Relaxed structures: F-43m GaAs(100) on P42/nmc HfO2(001)

4 cells of GaAs(100) on 5 of HfO2(001), with [01-1] along [120]; the film is strained by −0.2% and −0.2% in the plane and +0.2% along its normal. The learned potential PET-MAD placed the film on the substrate, for up to three pairs of terminations. DFT then relaxed up to 6 Å on each side of the interface, with the rest of the substrate held and the rest of the film rigid, and the same atoms of each slab alone.

The interface (32 As, 32 Ga, 35 Hf and 70 O atoms), relaxed in r2SCAN+rVV10:
169
Lattice="3.5642 7.1284 0 -7.1284 3.5642 0 0 0 53.76" pbc="T T F"
O -5.373 3.572 6.827
O -1.809 3.572 6.827
O 1.755 3.572 6.827
O -1.809 7.136 6.827
O 1.755 7.136 6.827
Hf -1.805 1.789 7.771
Hf -5.369 5.354 7.771
Hf -1.805 5.354 7.771
Hf 1.76 5.354 7.771
Hf -1.805 8.918 7.771
O -0.022 1.791 8.705
O -3.586 5.355 8.705
O -0.022 5.355 8.705
O -3.586 8.92 8.705
O -0.022 8.92 8.705
O -5.367 3.571 9.436
O -1.803 3.571 9.436
O 1.761 3.571 9.436
O -1.803 7.135 9.436
O 1.761 7.135 9.436
Hf -3.588 3.565 10.409
Hf -0.024 3.565 10.409
Hf -3.588 7.129 10.409
Hf -0.024 7.129 10.409
Hf 3.541 7.129 10.409
O -0.004 1.783 11.408
O -3.569 5.347 11.408
O -0.004 5.347 11.408
O -3.569 8.911 11.408
O -0.004 8.911 11.408
O -5.345 3.564 12.006
O -1.78 3.564 12.006
O -5.345 7.129 12.006
O -1.78 7.129 12.006
O 1.784 7.129 12.006
Hf -1.782 1.782 13.019
Hf -5.346 5.346 13.019
Hf -1.782 5.346 13.019
Hf 1.782 5.346 13.019
Hf -1.782 8.911 13.019
O -3.564 1.782 14.058
O 0 1.782 14.058
O -3.564 5.346 14.058
O 0 5.346 14.058
O -3.564 8.911 14.058
O -5.346 3.564 14.557
O -1.782 3.564 14.557
O 1.782 3.564 14.557
O -1.782 7.128 14.557
O 1.782 7.128 14.557
Hf 0 0 15.595
Hf -3.564 3.564 15.595
Hf 0 3.564 15.595
Hf -3.564 7.128 15.595
Hf 0 7.128 15.595
O -3.564 1.782 16.634
O 0 1.782 16.634
O -3.564 5.346 16.634
O 0 5.346 16.634
O -3.564 8.911 16.634
O -5.346 3.564 17.133
O -1.782 3.564 17.133
O 1.782 3.564 17.133
O -1.782 7.128 17.133
O 1.782 7.128 17.133
Hf -1.782 1.782 18.172
Hf -5.346 5.346 18.172
Hf -1.782 5.346 18.172
Hf 1.782 5.346 18.172
Hf -1.782 8.911 18.172
O -0.004 1.749 19.189
O -3.56 1.782 19.189
O -3.561 5.321 19.164
O 0.003 5.359 19.182
O -3.572 8.9 19.183
O -1.781 7.115 19.735
O -5.332 3.563 19.764
O -1.766 3.581 19.785
O 1.775 3.578 19.783
O 1.8 7.097 19.847
Hf -7.101 3.593 20.809
Hf -3.564 3.586 20.779
Hf -0.008 3.65 20.773
Hf -0.036 7.078 20.754
Hf -3.558 7.205 20.765
O -3.637 5.407 21.666
O 0.058 5.361 21.737
O -3.143 8.941 21.686
O -3.318 1.733 21.754
O 0.078 1.86 21.774
O -5.133 3.6 22.434
O -1.666 7.035 22.451
O -5.062 7.351 22.54
O -1.771 3.65 22.575
O 2.196 7.044 22.687
Hf -5.134 5.452 23.248
Hf -1.587 8.886 23.244
Hf -1.606 1.794 23.361
Hf -1.625 5.397 23.62
Hf 2.096 5.343 23.816
O 0.195 2.185 24.312
O -3.559 5.368 24.323
O 0.196 5.387 24.345
O 0.18 8.566 24.324
O -3.084 8.926 24.428
Ga 0.656 2.464 26.223
Ga -0.385 8.264 26.237
As 1.931 4.448 26.613
As -1.619 6.246 26.581
As -0.188 0.438 26.949
As -3.175 3.186 26.971
Ga 0.136 5.369 28.126
Ga -3.402 7.125 28.105
Ga -5.237 3.58 28.323
Ga -1.672 1.811 28.414
As -0.716 3.642 29.693
As -4.337 5.425 29.653
As 0.973 7.093 29.699
As -2.546 8.861 29.655
Ga 1.032 2.714 31.108
Ga -2.557 4.493 31.076
Ga 2.807 6.236 31.079
Ga -0.781 8.016 31.11
As 0.126 0.909 32.516
As -3.439 2.691 32.516
As 1.908 4.473 32.516
As -1.657 6.255 32.516
Ga -1.657 1.8 33.932
Ga -5.221 3.582 33.932
Ga 0.126 5.364 33.932
Ga -3.439 7.147 33.932
As -0.765 3.582 35.347
As -4.33 5.364 35.347
As 1.017 7.147 35.347
As -2.548 8.929 35.347
Ga 1.017 2.691 36.763
Ga -2.547 4.473 36.763
Ga 2.799 6.255 36.763
Ga -0.765 8.038 36.763
As 0.126 0.909 38.178
As -3.439 2.691 38.178
As 1.908 4.473 38.178
As -1.657 6.255 38.178
Ga -1.657 1.8 39.593
Ga -5.221 3.582 39.593
Ga 0.126 5.364 39.593
Ga -3.439 7.147 39.593
As -0.765 3.582 41.009
As -4.33 5.364 41.009
As 1.017 7.147 41.009
As -2.548 8.929 41.009
Ga 1.017 2.691 42.425
Ga -2.547 4.473 42.425
Ga 2.799 6.255 42.425
Ga -0.765 8.038 42.425
As 0.123 0.909 43.828
As -3.44 2.695 43.829
As 1.906 4.477 43.829
As -1.659 6.255 43.828
Ga -1.659 1.799 45.278
Ga -5.224 3.585 45.279
Ga 0.122 5.367 45.279
Ga -3.442 7.146 45.278
As -0.506 3.455 46.786
As -4.597 5.497 46.787
As 0.749 7.28 46.787
As -2.288 8.801 46.786
Ga -2.553 4.475 46.883
Ga 2.794 6.257 46.883

The strained slab of F-43m GaAs(100) alone (32 As and 32 Ga atoms), relaxed in r2SCAN+rVV10:
64
Lattice="3.5642 7.1284 0 -7.1284 3.5642 0 0 0 33.6" pbc="T T F"
Ga 1.019 2.695 6.608
Ga -0.764 8.042 6.607
As -0.011 0.639 6.752
As -3.3 2.97 6.75
As 2.046 4.752 6.752
As -1.793 5.985 6.751
Ga -1.656 1.805 8.274
Ga -5.219 3.587 8.274
Ga 0.126 5.369 8.274
Ga -3.438 7.151 8.275
As -0.762 3.586 9.718
As -4.335 5.372 9.719
As 1.011 7.154 9.718
As -2.544 8.932 9.718
Ga 1.016 2.697 11.139
Ga -2.548 4.479 11.133
Ga 2.798 6.261 11.133
Ga -0.766 8.043 11.139
As 0.122 0.916 12.556
As -3.442 2.698 12.556
As 1.905 4.481 12.556
As -1.66 6.263 12.556
Ga -1.66 1.808 13.971
Ga -5.224 3.59 13.971
Ga 0.122 5.372 13.971
Ga -3.442 7.154 13.971
As -0.769 3.59 15.387
As -4.333 5.372 15.387
As 1.013 7.154 15.387
As -2.551 8.936 15.387
Ga 1.014 2.699 16.802
Ga -2.551 4.481 16.802
Ga 2.796 6.263 16.802
Ga -0.769 8.045 16.802
As 0.122 0.916 18.218
As -3.442 2.698 18.218
As 1.905 4.481 18.218
As -1.66 6.263 18.218
Ga -1.66 1.808 19.633
Ga -5.224 3.59 19.633
Ga 0.122 5.372 19.633
Ga -3.442 7.154 19.633
As -0.769 3.59 21.049
As -4.333 5.372 21.049
As 1.013 7.154 21.049
As -2.551 8.936 21.049
Ga 1.014 2.699 22.464
Ga -2.551 4.481 22.464
Ga 2.796 6.263 22.464
Ga -0.769 8.045 22.464
As 0.119 0.916 23.868
As -3.443 2.702 23.869
As 1.903 4.484 23.869
As -1.663 6.263 23.868
Ga -1.663 1.807 25.318
Ga -5.227 3.592 25.318
Ga 0.119 5.375 25.318
Ga -3.445 7.153 25.318
As -0.509 3.462 26.826
As -4.601 5.505 26.826
As 0.746 7.287 26.826
As -2.292 8.808 26.826
Ga -2.556 4.482 26.922
Ga 2.791 6.264 26.922

The interface (32 As, 32 Ga, 35 Hf and 70 O atoms), relaxed in r2SCAN+rVV10:
169
Lattice="3.5642 7.1284 0 -7.1284 3.5642 0 0 0 56" pbc="T T F"
O -5.373 3.572 7.149
O -1.809 3.572 7.149
O 1.755 3.572 7.149
O -1.809 7.136 7.149
O 1.755 7.136 7.149
Hf -1.805 1.789 8.093
Hf -5.369 5.354 8.093
Hf -1.805 5.354 8.093
Hf 1.76 5.354 8.093
Hf -1.805 8.918 8.093
O -0.022 1.791 9.026
O -3.586 5.355 9.026
O -0.022 5.355 9.026
O -3.586 8.92 9.026
O -0.022 8.92 9.026
O -5.367 3.571 9.758
O -1.803 3.571 9.758
O 1.761 3.571 9.758
O -1.803 7.135 9.758
O 1.761 7.135 9.758
Hf -3.588 3.565 10.731
Hf -0.024 3.565 10.731
Hf -3.588 7.129 10.731
Hf -0.024 7.129 10.731
Hf 3.541 7.129 10.731
O -0.004 1.783 11.729
O -3.569 5.347 11.729
O -0.004 5.347 11.729
O -3.569 8.911 11.729
O -0.004 8.911 11.729
O -5.345 3.564 12.327
O -1.78 3.564 12.327
O -5.345 7.129 12.327
O -1.78 7.129 12.327
O 1.784 7.129 12.327
Hf -1.782 1.782 13.341
Hf -5.346 5.346 13.341
Hf -1.782 5.346 13.341
Hf 1.782 5.346 13.341
Hf -1.782 8.911 13.341
O -3.564 1.782 14.379
O 0 1.782 14.379
O -3.564 5.346 14.379
O 0 5.346 14.379
O -3.564 8.911 14.379
O -5.346 3.564 14.879
O -1.782 3.564 14.879
O 1.782 3.564 14.879
O -1.782 7.128 14.879
O 1.782 7.128 14.879
Hf 0 0 15.917
Hf -3.564 3.564 15.917
Hf 0 3.564 15.917
Hf -3.564 7.128 15.917
Hf 0 7.128 15.917
O -3.564 1.782 16.955
O 0 1.782 16.955
O -3.564 5.346 16.955
O 0 5.346 16.955
O -3.564 8.911 16.955
O -5.346 3.564 17.455
O -1.782 3.564 17.455
O 1.782 3.564 17.455
O -1.782 7.128 17.455
O 1.782 7.128 17.455
Hf -1.782 1.782 18.493
Hf -5.346 5.346 18.493
Hf -1.782 5.346 18.493
Hf 1.782 5.346 18.493
Hf -1.782 8.911 18.493
O 0.001 1.797 19.507
O -3.563 5.343 19.518
O 0.002 5.309 19.506
O -3.563 8.927 19.504
O -0.006 8.908 19.504
O 1.778 7.125 20.048
O -5.337 3.572 20.104
O -1.782 3.557 20.095
O -5.317 7.131 20.096
O -1.764 7.122 20.089
Hf -3.571 3.581 21.111
Hf 0.003 3.551 21.076
Hf -3.539 7.129 21.104
Hf 3.537 7.088 21.064
Hf 0.015 7.163 21.111
O -3.368 1.805 22.049
O -3.375 8.911 22.042
O 0.125 1.74 22.066
O 0.06 5.345 22.067
O -3.397 5.362 22.107
O 1.879 7.059 22.68
O -5.13 3.598 22.845
O -1.558 3.551 22.782
O -5.25 7.105 22.768
O -1.652 7.192 22.803
Hf -1.587 1.716 23.594
Hf -1.653 5.375 23.634
Hf 1.736 5.301 23.759
Hf -5.281 5.368 23.805
Hf -1.813 8.983 23.782
O -3.285 1.722 24.639
O -3.624 9.111 24.587
O 0.071 1.609 24.669
O -3.377 5.213 24.746
O -0.027 5.599 24.683
As -4.255 2.354 26.167
As 1.769 3.685 26.156
Ga -3.312 5.936 26.588
Ga -1.358 7.343 27.148
Ga 2.3 5.478 27.645
Ga 0.528 2.505 27.848
As -1.587 3.263 28.531
As -4.663 4.864 28.615
As 0.503 6.695 28.668
As -2.829 8.507 28.822
Ga -2.068 1.408 30.039
Ga -0.365 4.798 30.049
Ga -3.907 6.678 30.133
Ga -5.552 3.187 30.203
As -0.308 0.482 31.504
As 1.448 4.032 31.533
As -2.08 5.8 31.516
As -3.813 2.213 31.566
Ga 0.59 2.242 32.95
Ga -2.974 4.024 32.95
Ga 2.372 5.806 32.95
Ga -1.192 7.588 32.95
As -1.192 3.133 34.365
As -4.756 4.915 34.365
As 0.59 6.697 34.365
As -2.974 8.479 34.365
Ga -2.083 1.351 35.78
Ga -5.647 3.133 35.78
Ga -0.301 4.915 35.78
Ga -3.865 6.697 35.78
As -0.301 0.46 37.196
As -3.865 2.242 37.196
As 1.481 4.024 37.196
As -2.083 5.806 37.196
Ga 0.59 2.242 38.611
Ga -2.974 4.024 38.611
Ga 2.372 5.806 38.611
Ga -1.192 7.588 38.611
As -1.192 3.133 40.027
As -4.756 4.915 40.027
As 0.59 6.697 40.027
As -2.974 8.479 40.027
Ga -2.083 1.351 41.442
Ga -5.647 3.133 41.442
Ga -0.301 4.915 41.442
Ga -3.865 6.697 41.442
As -0.301 0.46 42.858
As -3.865 2.242 42.858
As 1.481 4.024 42.858
As -2.083 5.806 42.858
Ga 0.6 2.261 44.279
Ga -2.984 4.005 44.272
Ga 2.363 5.788 44.272
Ga -1.183 7.607 44.279
As -1.194 3.138 45.712
As -4.753 4.914 45.712
As 0.593 6.696 45.712
As -2.976 8.485 45.712
Ga -1.638 1.131 47.036
Ga -6.089 3.355 47.044
Ga -0.743 5.137 47.044
Ga -3.42 6.477 47.036
As -0.278 0.515 48.828
As -2.06 5.861 48.828

The strained slab of F-43m GaAs(100) alone (32 As and 32 Ga atoms), relaxed in r2SCAN+rVV10:
64
Lattice="3.5642 7.1284 0 -7.1284 3.5642 0 0 0 38.4" pbc="T T F"
As -5.126 7.292 7.738
Ga -2.743 6.335 8.359
Ga -0.897 8.17 8.559
As -3.2 3.838 9.137
Ga 0.782 2.597 9.4
Ga 2.197 5.341 9.523
As 0.44 6.733 10.429
As -2.801 8.416 10.538
As -1.295 3.145 10.616
As -4.799 4.782 10.742
Ga -2.108 1.214 11.961
Ga -0.311 4.975 11.983
Ga -3.849 6.715 12.001
Ga -5.693 2.987 12.13
As 1.448 3.991 13.416
As -2.109 5.772 13.444
As -0.337 0.414 13.455
As -3.834 2.163 13.457
Ga 0.572 2.195 14.865
Ga -2.992 3.977 14.865
Ga 2.354 5.759 14.865
Ga -1.21 7.541 14.865
As -1.21 3.086 16.281
As -4.774 4.868 16.281
As 0.572 6.65 16.281
As -2.992 8.432 16.281
Ga -2.101 1.304 17.696
Ga -5.665 3.086 17.696
Ga -0.319 4.868 17.696
Ga -3.883 6.65 17.696
As -0.319 0.412 19.112
As -3.883 2.195 19.112
As 1.463 3.977 19.112
As -2.101 5.759 19.112
Ga 0.572 2.195 20.527
Ga -2.992 3.977 20.527
Ga 2.354 5.759 20.527
Ga -1.21 7.541 20.527
As -1.21 3.086 21.943
As -4.774 4.868 21.943
As 0.572 6.65 21.943
As -2.992 8.432 21.943
Ga -2.101 1.304 23.358
Ga -5.665 3.086 23.358
Ga -0.319 4.868 23.358
Ga -3.883 6.65 23.358
As -0.319 0.412 24.774
As -3.883 2.195 24.774
As 1.463 3.977 24.774
As -2.101 5.759 24.774
Ga 0.582 2.214 26.195
Ga -3.002 3.958 26.188
Ga 2.345 5.741 26.188
Ga -1.2 7.56 26.195
As -1.211 3.091 27.628
As -4.771 4.867 27.628
As 0.575 6.649 27.628
As -2.994 8.438 27.628
Ga -1.656 1.084 28.952
Ga -6.107 3.308 28.96
Ga -0.761 5.09 28.96
Ga -3.438 6.43 28.952
As -0.296 0.468 30.744
As -2.078 5.814 30.744
